Relaxed structures from a DFT study of these cases:
- MoCl5 adsorbed on a full inhibitor layer of dichlorodimethylsilane (bound by SiMe2Cl2 + H* → SiC2H6Cl* + HCl; 2.6 per nm²) on amorphous Si3N4 with 4.3 NH2 and 4.3 NH per nm²
- the reaction N-H* + MoCl5 → N-MoCl4* + HCl at a full inhibitor layer of dichlorodimethylsilane (bound by SiMe2Cl2 + H* → SiC2H6Cl* + HCl; 2.6 per nm²) on amorphous Si3N4 with 4.3 NH2 and 4.3 NH per nm²
- the reaction N-[C2H6ClSi]* + MoCl5 → N-MoCl4* + [C2H6ClSi]Cl at a full inhibitor layer of dichlorodimethylsilane (bound by SiMe2Cl2 + H* → SiC2H6Cl* + HCl; 2.6 per nm²) on amorphous Si3N4 with 4.3 NH2 and 4.3 NH per nm²
- MoCl5 adsorbed on a full inhibitor layer of dichlorodimethylsilane (bound by SiMe2Cl2 + H* → SiC2H6Cl* + HCl; 2.6 per nm²), less one molecule per cell, on amorphous Si3N4 with 4.3 NH2 and 4.3 NH per nm²
- the reaction N-H* + MoCl5 → N-MoCl4* + HCl at a full inhibitor layer of dichlorodimethylsilane (bound by SiMe2Cl2 + H* → SiC2H6Cl* + HCl; 2.6 per nm²), less one molecule per cell, on amorphous Si3N4 with 4.3 NH2 and 4.3 NH per nm²
- the reaction N-[C2H6ClSi]* + MoCl5 → N-MoCl4* + [C2H6ClSi]Cl at a full inhibitor layer of dichlorodimethylsilane (bound by SiMe2Cl2 + H* → SiC2H6Cl* + HCl; 2.6 per nm²), less one molecule per cell, on amorphous Si3N4 with 4.3 NH2 and 4.3 NH per nm²

They can include metastable forms and reference structures, such as a clean host or a free molecule. Learned potentials proposed many of the starting structures, and made any amorphous part.

A slab (C6Cl8H43MoN46Si34, net moment 1 μB), relaxed in r2SCAN+rVV10 with the first 39 atoms held:
138
Lattice="10.7284 0 0 0.5929 10.8538 0 0 0 27.5" pbc="T T F"
H 2.188 4.547 6
H 5.754 2.33 6.18
H 10.494 4.261 6.169
H 3.997 7.335 6.398
H 6.981 8.052 6.417
H 3.483 2.948 6.589
H 6.258 10.457 6.727
H 5.228 4.859 6.786
Si 1.007 4.577 6.898
H 1.956 8.568 7.009
H 10.335 1.802 7.178
N 3.734 6.919 7.282
Si 5.192 1.868 7.478
N 3.711 2.662 7.536
N 8.811 6.255 7.483
H 2.967 10.382 7.474
N 5.474 0.144 7.553
H 8.732 0.884 7.605
H 11.187 8.916 7.608
N 0.959 6.191 7.706
Si 7.428 7.49 7.714
N 8.138 0.096 7.828
Si 4.791 5.75 7.882
Si 2.231 7.385 7.867
N 10.335 8.554 8.019
N 1.193 3.546 8.275
Si 10.277 6.88 8.401
N 3.258 10.443 8.433
Si 10.619 2.415 8.501
N 6.178 6.616 8.522
Si 6.697 0.455 8.707
N 6.376 2.136 8.839
Si 2.889 3.427 8.774
Si 9.291 9.658 8.783
Si 8.696 4.95 8.914
N 7.897 8.588 8.904
N 9.094 3.269 8.985
N 3.942 4.813 9.137
N 2.371 7.853 9.543
Si 2.27 0.798 9.612
N 0.551 1.15 9.561
Si 3.479 9.252 9.625
Si 7.491 3.031 9.848
N 9.785 5.972 9.793
N 7.268 4.748 9.883
N 3.09 2.262 9.993
N 4.984 8.619 9.982
Si 6.642 8.925 10.04
Si 6.428 6.206 10.234
N 7.1 10.536 10.342
N 9.643 10.555 10.29
Si 3.924 5.082 10.827
N 3.441 10.551 10.796
Si 10.523 0.281 10.885
Si 1.981 7.054 11.092
N 5.008 6.278 11.236
N 6.995 7.621 11.15
N 2.302 5.337 11.266
N 7.763 2.489 11.478
Si 10.026 5.749 11.46
N 0.985 9.679 11.545
Si 8.433 10.338 11.491
Si 3.648 2.445 11.626
N 4.642 3.788 11.632
Si 4.729 7.939 11.624
N 0.399 7.046 11.738
N 10.523 4.121 11.826
N 3.044 8.005 12.109
N 4.738 1.255 12.209
N 10.453 1.349 12.271
Si 9.422 2.789 12.292
N 9.013 8.866 12.282
Si 4.371 10.706 12.259
Si 1.462 4.268 12.402
Si 10.667 8.574 12.36
N 8.703 6.043 12.523
Si 6.436 1.755 12.554
N 2.211 2.694 12.564
H 4.99 4.037 12.553
Si 7.948 7.556 12.576
N 5.211 9.269 12.625
Si 2.149 9.374 12.793
N 7.282 0.299 12.873
Si 1.245 1.417 13.232
H 8.618 5.38 13.291
H 6 9.268 13.257
N 2.912 10.842 13.28
H 7.739 0.115 13.757
N 0.89 8.76 13.836
N 6.22 2.744 13.942
N 9.02 3.254 13.9
N 1.604 5.003 13.943
H 6.877 3.518 14.02
H 1.38 5.984 14.036
H 4.575 6.016 14.098
N 7.269 7.907 14.129
H 9.848 3.565 14.398
H 8.54 2.604 14.51
H 7.863 8.635 14.528
H 4.139 7.644 14.607
N 0.788 1.881 14.812
H 1.305 4.477 14.754
H 3.887 0.481 14.943
C 4.652 6.731 14.92
H 6.121 10.664 15.077
H 10.702 1.448 15.231
H 3.63 3.776 15.406
Si 6.389 7.141 15.403
C 4.837 0.557 15.473
H 1.517 1.947 15.512
Si 5.56 2.259 15.47
H 9.92 6.719 15.485
Si 0.558 8.793 15.5
H 4.106 6.307 15.764
Cl 9.679 10.159 15.787
Cl 7.361 5.361 15.87
H 2.346 10.386 16.094
C 4.348 3.463 16.171
C 10.653 7.181 16.151
H 0.762 6.485 16.264
H 2.813 8.716 16.447
H 4.648 0.313 16.523
C 1.987 9.434 16.484
H 4.842 4.348 16.565
Cl 7.162 2.09 16.81
C 6.467 8.172 16.935
H 5.828 9.052 16.855
H 3.804 2.988 16.99
H 10.192 7.291 17.135
H 7.484 8.506 17.15
Cl 10.145 3.85 17.268
H 1.708 9.572 17.53
H 6.123 7.58 17.786
Cl 1.732 1.888 18.299
Cl 2.648 4.923 18.954
Mo 0.692 3.837 19.108
Cl 10.397 5.791 19.811
Cl 10.764 2.753 20.937

A slab (C6Cl8H43MoN46Si34, net moment 1 μB), relaxed in r2SCAN+rVV10 with the first 39 atoms held:
138
Lattice="10.7284 0 0 0.5929 10.8538 0 0 0 27.5" pbc="T T F"
H 2.188 4.547 6
H 5.754 2.33 6.18
H 10.494 4.261 6.169
H 3.997 7.335 6.398
H 6.981 8.052 6.417
H 3.483 2.948 6.589
H 6.258 10.457 6.727
H 5.228 4.859 6.786
Si 1.007 4.577 6.898
H 1.956 8.568 7.009
H 10.335 1.802 7.178
N 3.734 6.919 7.282
Si 5.192 1.868 7.478
N 3.711 2.662 7.536
N 8.811 6.255 7.483
H 2.967 10.382 7.474
N 5.474 0.144 7.553
H 8.732 0.884 7.605
H 11.187 8.916 7.608
N 0.959 6.191 7.706
Si 7.428 7.49 7.714
N 8.138 0.096 7.828
Si 4.791 5.75 7.882
Si 2.231 7.385 7.867
N 10.335 8.554 8.019
N 1.193 3.546 8.275
Si 10.277 6.88 8.401
N 3.258 10.443 8.433
Si 10.619 2.415 8.501
N 6.178 6.616 8.522
Si 6.697 0.455 8.707
N 6.376 2.136 8.839
Si 2.889 3.427 8.774
Si 9.291 9.658 8.783
Si 8.696 4.95 8.914
N 7.897 8.588 8.904
N 9.094 3.269 8.985
N 3.942 4.813 9.137
N 2.371 7.853 9.543
Si 2.27 0.799 9.612
N 0.551 1.15 9.561
Si 3.478 9.251 9.625
Si 7.491 3.031 9.85
N 9.786 5.971 9.792
N 7.268 4.748 9.882
N 3.091 2.261 9.993
N 4.984 8.62 9.981
Si 6.642 8.925 10.038
Si 6.428 6.205 10.234
N 7.098 10.535 10.342
N 9.64 10.556 10.291
Si 3.925 5.081 10.827
N 3.443 10.551 10.796
Si 10.52 0.283 10.884
Si 1.982 7.054 11.091
N 6.994 7.621 11.149
N 5.008 6.278 11.235
N 2.304 5.338 11.27
N 7.763 2.491 11.481
Si 10.028 5.748 11.458
N 0.986 9.681 11.538
Si 8.43 10.338 11.492
Si 3.649 2.445 11.626
N 4.643 3.787 11.631
Si 4.73 7.939 11.625
N 0.398 7.048 11.732
N 10.526 4.121 11.827
N 3.045 8.007 12.108
N 4.739 1.256 12.21
N 10.451 1.349 12.272
Si 9.425 2.793 12.298
N 9.011 8.866 12.283
Si 4.373 10.706 12.261
Si 1.464 4.269 12.409
Si 10.666 8.576 12.352
N 8.703 6.04 12.518
Si 6.436 1.759 12.557
N 2.211 2.693 12.563
H 4.99 4.035 12.553
Si 7.948 7.551 12.574
N 5.208 9.268 12.63
Si 2.148 9.376 12.789
N 7.276 0.297 12.875
Si 1.244 1.416 13.229
H 6.014 9.28 13.238
H 8.622 5.38 13.289
N 2.912 10.843 13.278
H 7.752 0.126 13.753
N 0.887 8.764 13.826
N 6.221 2.749 13.947
N 9.024 3.26 13.903
N 1.607 5.004 13.948
H 6.885 3.517 14.02
H 1.416 5.993 14.033
H 4.643 5.857 14.066
N 7.262 7.883 14.126
H 9.832 3.615 14.404
H 8.557 2.614 14.528
H 4.124 7.485 14.491
H 7.834 8.622 14.534
N 0.798 1.871 14.812
H 1.293 4.498 14.766
C 4.667 6.61 14.856
H 3.918 0.485 14.967
H 6.147 10.65 15.036
H 10.703 1.469 15.239
H 9.722 6.856 15.343
Si 6.369 7.098 15.382
C 4.883 0.539 15.472
H 1.531 1.942 15.505
Si 5.613 2.239 15.488
Si 0.516 8.789 15.48
H 3.602 3.664 15.583
H 4.11 6.199 15.701
Cl 9.716 10.239 15.775
Cl 7.388 5.362 15.913
H 0.502 6.435 16.15
C 10.474 7.215 16.051
H 2.385 10.258 16.131
C 4.415 3.408 16.27
H 2.753 8.553 16.437
H 4.727 0.267 16.519
C 1.971 9.317 16.497
H 4.895 4.327 16.598
Cl 7.246 2.075 16.782
H 5.615 8.966 16.791
C 6.347 8.164 16.893
H 9.991 7.319 17.024
H 7.32 8.615 17.097
H 3.996 2.921 17.153
Cl 10.458 3.882 17.247
H 1.696 9.437 17.546
H 6.066 7.559 17.758
Cl 2.299 5.581 18.122
Cl 1.733 1.666 18.35
Mo 1.258 3.78 19.006
Cl 2.972 3.631 20.548
Cl 10.427 4.118 20.541

A slab (C6Cl8H43MoN46Si34, net moment 1.4 μB), relaxed in r2SCAN+rVV10 with the first 39 atoms held:
138
Lattice="10.7284 0 0 0.5929 10.8538 0 0 0 27.5" pbc="T T F"
H 2.188 4.547 6
H 5.754 2.33 6.18
H 10.494 4.261 6.169
H 3.997 7.335 6.398
H 6.981 8.052 6.417
H 3.483 2.948 6.589
H 6.258 10.457 6.727
H 5.228 4.859 6.786
Si 1.007 4.577 6.898
H 1.956 8.568 7.009
H 10.335 1.802 7.178
N 3.734 6.919 7.282
Si 5.192 1.868 7.478
N 3.711 2.662 7.536
N 8.811 6.255 7.483
H 2.967 10.382 7.474
N 5.474 0.144 7.553
H 8.732 0.884 7.605
H 11.187 8.916 7.608
N 0.959 6.191 7.706
Si 7.428 7.49 7.714
N 8.138 0.096 7.828
Si 4.791 5.75 7.882
Si 2.231 7.385 7.867
N 10.335 8.554 8.019
N 1.193 3.546 8.275
Si 10.277 6.88 8.401
N 3.258 10.443 8.433
Si 10.619 2.415 8.501
N 6.178 6.616 8.522
Si 6.697 0.455 8.707
N 6.376 2.136 8.839
Si 2.889 3.427 8.774
Si 9.291 9.658 8.783
Si 8.696 4.95 8.914
N 7.897 8.588 8.904
N 9.094 3.269 8.985
N 3.942 4.813 9.137
N 2.371 7.853 9.543
Si 2.269 0.798 9.612
N 0.551 1.15 9.562
Si 3.479 9.252 9.626
Si 7.491 3.031 9.848
N 9.785 5.972 9.793
N 7.269 4.748 9.884
N 3.089 2.262 9.994
N 4.984 8.619 9.981
Si 6.64 8.925 10.038
Si 6.427 6.206 10.234
N 7.099 10.535 10.341
N 9.642 10.556 10.289
Si 3.924 5.081 10.827
N 3.438 10.551 10.796
Si 10.523 0.28 10.884
Si 1.982 7.054 11.091
N 5.008 6.277 11.238
N 6.991 7.623 11.152
N 2.302 5.337 11.265
N 7.764 2.488 11.479
Si 10.026 5.749 11.459
N 0.985 9.678 11.545
Si 8.432 10.337 11.489
Si 3.647 2.445 11.626
N 4.641 3.788 11.632
Si 4.732 7.939 11.625
N 0.4 7.045 11.737
N 10.522 4.12 11.827
N 3.046 8.004 12.11
N 4.736 1.254 12.209
N 10.452 1.348 12.272
Si 9.422 2.789 12.293
N 9.014 8.865 12.276
Si 4.368 10.705 12.259
Si 1.461 4.27 12.403
Si 10.667 8.572 12.358
N 8.703 6.043 12.522
Si 6.434 1.754 12.553
N 2.21 2.694 12.566
H 4.992 4.036 12.552
Si 7.95 7.556 12.575
N 5.206 9.27 12.631
Si 2.148 9.372 12.794
N 7.275 0.293 12.872
Si 1.244 1.415 13.229
H 6.018 9.288 13.232
H 8.62 5.382 13.292
N 2.908 10.841 13.281
H 7.745 0.122 13.752
N 0.888 8.756 13.836
N 6.223 2.745 13.938
N 9.025 3.25 13.904
N 1.605 5.009 13.941
H 6.885 3.514 14.014
H 1.395 5.993 14.035
N 7.279 7.913 14.129
H 4.539 6.071 14.151
H 9.852 3.569 14.398
H 8.549 2.601 14.519
H 7.866 8.653 14.515
H 4.16 7.717 14.651
N 0.801 1.876 14.819
H 1.328 4.491 14.764
H 3.855 0.513 14.94
C 4.649 6.792 14.964
H 6.082 10.686 15.072
H 10.73 1.423 15.246
H 3.615 3.796 15.355
Si 6.403 7.166 15.415
C 4.805 0.584 15.47
H 1.56 1.914 15.489
Si 5.544 2.281 15.464
H 9.876 6.75 15.493
Si 0.543 8.803 15.497
H 4.107 6.391 15.823
Cl 9.673 10.187 15.762
Cl 7.357 5.368 15.865
C 4.336 3.509 16.127
H 2.385 10.345 16.055
C 10.615 7.204 16.158
H 0.709 6.493 16.286
H 4.618 0.34 16.52
H 4.833 4.409 16.483
H 2.752 8.686 16.547
C 1.963 9.442 16.495
Cl 7.123 2.106 16.822
C 6.528 8.196 16.945
H 5.939 9.11 16.86
H 3.798 3.079 16.972
H 10.15 7.336 17.137
H 7.56 8.476 17.164
Cl 10.159 3.856 17.259
H 1.644 9.669 17.515
H 6.146 7.625 17.794
Cl 2.272 1.556 18.53
Cl 2.113 4.767 18.722
Cl 9.877 1.204 19.03
Mo 0.6 3.007 18.969
Cl 10.886 3.579 21.068

A slab (C6Cl3H43N46Si34), relaxed in r2SCAN+rVV10 with the first 39 atoms held:
132
Lattice="10.7284 0 0 0.5929 10.8538 0 0 0 25" pbc="T T F"
H 2.188 4.547 6
H 5.754 2.33 6.18
H 10.494 4.261 6.169
H 3.997 7.335 6.398
H 6.981 8.052 6.418
H 3.483 2.948 6.589
H 6.258 10.457 6.727
H 5.228 4.859 6.786
Si 1.007 4.577 6.898
H 1.956 8.568 7.009
H 10.335 1.802 7.179
N 3.734 6.919 7.282
Si 5.192 1.868 7.478
N 3.711 2.662 7.536
N 8.811 6.255 7.483
H 2.967 10.382 7.474
N 5.474 0.144 7.553
H 8.732 0.884 7.606
H 11.187 8.916 7.608
N 0.959 6.191 7.706
Si 7.428 7.49 7.714
N 8.138 0.096 7.828
Si 4.791 5.75 7.882
Si 2.231 7.385 7.867
N 10.335 8.554 8.019
N 1.193 3.546 8.275
Si 10.277 6.88 8.401
N 3.258 10.443 8.433
Si 10.619 2.415 8.501
N 6.178 6.616 8.522
Si 6.697 0.455 8.707
N 6.376 2.136 8.839
Si 2.889 3.427 8.774
Si 9.291 9.658 8.783
Si 8.696 4.95 8.914
N 7.897 8.588 8.904
N 9.094 3.269 8.985
N 3.942 4.813 9.137
N 2.371 7.853 9.543
Si 2.261 0.797 9.611
N 0.543 1.151 9.565
Si 3.478 9.258 9.633
N 9.785 5.978 9.789
Si 7.492 3.031 9.853
N 7.275 4.747 9.895
N 3.086 2.26 9.991
N 4.978 8.626 9.985
Si 6.628 8.925 10.021
Si 6.422 6.205 10.224
N 7.095 10.532 10.344
N 9.642 10.553 10.297
Si 3.933 5.079 10.826
N 3.41 10.561 10.802
Si 10.528 0.275 10.894
Si 1.989 7.057 11.101
N 6.976 7.632 11.148
N 5.011 6.274 11.244
N 2.315 5.334 11.286
Si 10.023 5.751 11.446
N 7.765 2.474 11.488
N 0.97 9.662 11.549
Si 8.428 10.323 11.483
Si 3.651 2.441 11.617
N 4.659 3.775 11.614
Si 4.754 7.948 11.622
N 10.512 4.121 11.803
N 0.401 7.036 11.754
N 3.058 8.009 12.117
N 4.726 1.245 12.218
N 10.468 1.344 12.288
Si 9.434 2.78 12.296
N 8.996 8.856 12.299
Si 4.335 10.702 12.266
Si 1.434 4.252 12.38
Si 10.655 8.565 12.375
H 5.028 4.021 12.527
N 8.693 6.024 12.501
Si 6.423 1.744 12.552
N 2.221 2.708 12.563
Si 7.939 7.532 12.566
N 5.184 9.272 12.673
Si 2.138 9.364 12.794
N 7.244 0.264 12.88
H 6.121 9.459 12.996
Si 1.278 1.422 13.269
H 8.614 5.373 13.278
N 2.891 10.827 13.299
H 7.775 0.16 13.735
N 0.872 8.769 13.845
N 9.058 3.27 13.903
N 6.234 2.727 13.961
H 6.937 3.463 14.035
N 1.331 4.838 14.002
H 4.799 5.455 14.135
N 7.23 7.791 14.111
H 0.866 5.724 14.161
H 9.83 3.768 14.336
H 4.146 7.093 14.26
H 7.531 8.699 14.447
H 2.203 4.857 14.516
H 8.679 2.623 14.582
C 4.708 6.322 14.793
N 1.018 1.856 14.899
H 3.872 0.559 15.024
H 6.044 10.608 14.959
H 0.921 2.849 15.074
Si 6.354 6.974 15.344
H 9.45 0.065 15.494
C 4.868 0.52 15.47
H 0.407 1.322 15.497
Si 5.674 2.178 15.505
Si 0.654 8.832 15.526
H 9.021 9.488 15.609
H 4.122 6.02 15.664
H 3.652 3.509 15.853
Cl 7.486 5.341 15.967
C 9.952 9.937 15.965
H 3.034 8.623 16.087
H 2.537 10.316 16.102
Cl 10.821 6.962 16.276
C 4.557 3.321 16.437
C 2.231 9.304 16.379
H 4.751 0.214 16.513
H 5.458 8.873 16.625
Cl 7.387 1.908 16.704
H 5.028 4.263 16.702
C 6.181 8.08 16.817
H 9.845 10.085 17.041
H 7.132 8.537 17.101
H 4.254 2.818 17.358
H 2.119 9.25 17.463
H 5.826 7.497 17.669

A slab (C6Cl8H43MoN46Si34, net moment 1 μB), relaxed in r2SCAN+rVV10 with the first 39 atoms held:
138
Lattice="10.7284 0 0 0.5929 10.8538 0 0 0 27.5" pbc="T T F"
H 2.188 4.547 6
H 5.754 2.33 6.18
H 10.494 4.261 6.169
H 3.997 7.335 6.398
H 6.981 8.052 6.417
H 3.483 2.948 6.589
H 6.258 10.457 6.727
H 5.228 4.859 6.786
Si 1.007 4.577 6.898
H 1.956 8.568 7.009
H 10.335 1.802 7.178
N 3.734 6.919 7.282
Si 5.192 1.868 7.478
N 3.711 2.662 7.536
N 8.811 6.255 7.483
H 2.967 10.382 7.474
N 5.474 0.144 7.553
H 8.732 0.884 7.605
H 11.187 8.916 7.608
N 0.959 6.191 7.706
Si 7.428 7.49 7.714
N 8.138 0.096 7.828
Si 4.791 5.75 7.882
Si 2.231 7.385 7.867
N 10.335 8.554 8.019
N 1.193 3.546 8.275
Si 10.277 6.88 8.401
N 3.258 10.443 8.433
Si 10.619 2.415 8.501
N 6.178 6.616 8.522
Si 6.697 0.455 8.707
N 6.376 2.136 8.839
Si 2.889 3.427 8.774
Si 9.291 9.658 8.783
Si 8.696 4.95 8.914
N 7.897 8.588 8.904
N 9.094 3.269 8.985
N 3.942 4.813 9.137
N 2.371 7.853 9.543
Si 2.261 0.794 9.62
N 0.542 1.153 9.578
Si 3.48 9.263 9.632
N 9.797 5.977 9.793
Si 7.491 3.033 9.855
N 7.269 4.746 9.878
N 3.089 2.262 9.992
N 4.971 8.623 9.983
Si 6.623 8.928 10.025
Si 6.429 6.21 10.223
N 7.097 10.533 10.331
N 9.644 10.53 10.301
Si 3.932 5.086 10.817
N 3.425 10.558 10.81
Si 10.517 0.271 10.906
Si 1.957 7.08 11.095
N 6.985 7.629 11.134
N 2.297 5.342 11.242
N 5.006 6.279 11.229
N 7.763 2.508 11.5
Si 9.989 5.779 11.459
Si 8.421 10.3 11.485
Si 3.65 2.428 11.622
Si 4.722 7.942 11.609
N 0.974 9.671 11.582
N 4.612 3.791 11.656
N 10.498 4.146 11.835
N 0.39 7.038 11.811
N 3.033 7.99 12.134
N 4.746 1.261 12.211
Si 1.431 4.203 12.23
N 10.445 1.351 12.295
Si 9.412 2.786 12.317
N 8.993 8.838 12.322
Si 4.376 10.71 12.27
N 8.608 5.99 12.445
Si 10.657 8.587 12.441
N 2.158 2.676 12.51
Si 6.451 1.741 12.58
H 4.951 4.023 12.583
Si 7.909 7.529 12.572
N 5.211 9.268 12.612
N 7.287 0.278 12.846
Si 2.153 9.388 12.828
N 2.336 0.002 13.303
Si 1.248 1.394 13.276
H 8.587 5.372 13.253
H 5.881 9.196 13.363
H 7.736 0.107 13.737
H 5.269 5.382 13.723
H 1.36 5.998 13.82
N 9.082 3.291 13.918
N 1.643 5.016 13.875
N 0.896 8.844 13.894
N 6.304 2.628 14.053
H 6.897 3.452 14.122
H 2.634 4.968 14.13
H 4.148 6.697 14.112
N 7.175 7.777 14.122
H 9.798 3.815 14.407
C 4.881 6.004 14.528
H 8.673 2.646 14.582
H 7.749 8.476 14.59
H 1.156 4.619 14.705
N 0.755 1.681 14.928
H 6.381 10.312 14.919
H 4.208 0.292 15
H 10.495 1.432 15.072
Cl 10.086 6.708 15.159
H 4.412 5.35 15.268
Si 6.321 6.851 15.311
C 5.197 0.208 15.441
Cl 3.334 2.847 15.373
Si 0.738 8.246 15.496
Si 6.141 1.788 15.57
H 3.182 8.033 15.675
Cl 8.094 0.878 15.898
Cl 7.465 5.267 16.012
H 2.407 6.476 16.05
C 2.33 7.558 16.162
H 9.503 9.343 16.485
H 5.651 10.717 16.466
H 5.183 8.637 16.588
Mo 1.442 2.064 16.726
Cl 0.489 4.258 16.689
C 5.934 7.875 16.795
C 10.541 9.185 16.773
H 10.985 10.138 17.042
Cl 2.909 10.754 17.028
H 5.363 3.593 17.114
C 5.993 2.711 17.165
H 2.401 7.778 17.228
H 6.829 8.371 17.179
H 6.973 2.984 17.553
H 5.551 7.225 17.585
H 10.544 8.556 17.669
H 5.527 2.018 17.87
Cl 10.414 1.527 18.078
Cl 2.777 2.804 18.475

A slab (C6Cl7H42MoN46Si34, net moment 1 μB), relaxed in r2SCAN+rVV10 with the first 39 atoms held:
136
Lattice="10.7284 0 0 0.5929 10.8538 0 0 0 27.5" pbc="T T F"
H 2.188 4.547 6
H 5.754 2.33 6.18
H 10.494 4.261 6.169
H 3.997 7.335 6.398
H 6.981 8.052 6.417
H 3.483 2.948 6.589
H 6.258 10.457 6.727
H 5.228 4.859 6.786
Si 1.007 4.577 6.898
H 1.956 8.568 7.009
H 10.335 1.802 7.178
N 3.734 6.919 7.282
Si 5.192 1.868 7.478
N 3.711 2.662 7.536
N 8.811 6.255 7.483
H 2.967 10.382 7.474
N 5.474 0.144 7.553
H 8.732 0.884 7.605
H 11.187 8.916 7.608
N 0.959 6.191 7.706
Si 7.428 7.49 7.714
N 8.138 0.096 7.828
Si 4.791 5.75 7.882
Si 2.231 7.385 7.867
N 10.335 8.554 8.019
N 1.193 3.546 8.275
Si 10.277 6.88 8.401
N 3.258 10.443 8.433
Si 10.619 2.415 8.501
N 6.178 6.616 8.522
Si 6.697 0.455 8.707
N 6.376 2.136 8.839
Si 2.889 3.427 8.774
Si 9.291 9.658 8.783
Si 8.696 4.95 8.914
N 7.897 8.588 8.904
N 9.094 3.269 8.985
N 3.942 4.813 9.137
N 2.371 7.853 9.543
Si 2.276 0.799 9.618
N 0.554 1.156 9.575
Si 3.481 9.261 9.632
Si 7.486 3.039 9.849
N 9.777 5.987 9.794
N 7.27 4.747 9.886
N 3.103 2.265 9.992
N 4.978 8.629 9.988
Si 6.631 8.919 10.034
Si 6.418 6.207 10.219
N 7.102 10.531 10.328
N 9.651 10.551 10.292
Si 3.908 5.092 10.817
N 3.436 10.564 10.81
Si 10.535 0.264 10.893
Si 1.961 7.063 11.106
N 7.011 7.604 11.131
N 2.281 5.335 11.25
N 4.992 6.29 11.208
N 7.77 2.528 11.512
Si 10.001 5.771 11.45
Si 8.43 10.31 11.472
Si 3.643 2.45 11.628
Si 4.706 7.946 11.608
N 0.982 9.671 11.568
N 4.62 3.811 11.678
N 10.479 4.124 11.778
N 11.112 7.044 11.789
N 3.033 8 12.13
N 4.747 1.279 12.217
Si 9.449 2.767 12.203
N 10.467 1.351 12.287
N 9.002 8.859 12.304
Si 4.382 10.715 12.271
Si 1.419 4.252 12.362
Si 10.663 8.586 12.428
N 2.184 2.694 12.534
N 8.66 6.011 12.514
Si 6.447 1.726 12.603
H 4.765 4.135 12.63
Si 7.93 7.549 12.569
N 5.231 9.272 12.599
N 7.305 0.285 12.834
Si 2.15 9.385 12.82
Si 1.279 1.411 13.268
N 2.931 10.85 13.31
H 8.837 5.639 13.442
H 5.862 9.181 13.382
H 5.555 5.443 13.55
H 7.723 0.049 13.726
N 1.293 4.841 13.94
N 0.881 8.843 13.878
N 9.17 3.074 14.002
H 4.303 6.612 13.965
N 7.243 7.795 14.143
N 6.441 2.487 14.169
H 8.172 3.251 14.227
H 0.874 5.732 14.159
H 5.918 3.35 14.273
H 9.787 3.821 14.34
C 5.056 5.944 14.383
H 9.424 2.247 14.556
H 1.986 4.587 14.631
H 7.821 8.489 14.614
N 0.856 1.804 14.905
H 4.56 5.206 15.015
H 6.249 10.124 15.014
H 4.192 0.289 15.123
Si 6.42 6.788 15.281
H 2.768 6.741 15.361
Si 0.904 8.358 15.528
C 5.167 0.077 15.556
Cl 3.583 2.973 15.574
Cl 10.132 6.911 15.628
Si 6.295 1.539 15.658
H 3.315 8.398 15.685
Cl 8.162 0.517 15.796
Cl 7.588 5.152 15.88
C 2.56 7.643 15.93
Mo 1.445 2.29 16.473
H 0.583 10.592 16.534
H 5.592 10.588 16.577
H 5.308 8.451 16.734
C 11.134 9.562 16.825
C 6.062 7.676 16.856
H 2.647 7.41 16.992
Cl 1.294 4.521 17.126
H 10.081 9.463 17.083
C 6.3 2.483 17.248
H 5.673 3.369 17.244
H 6.972 8.133 17.253
H 7.317 2.756 17.53
Cl 2.551 0.592 17.581
H 5.699 6.959 17.595
H 0.992 9.38 17.727
Cl 10.348 1.99 17.89
H 5.908 1.802 18.009
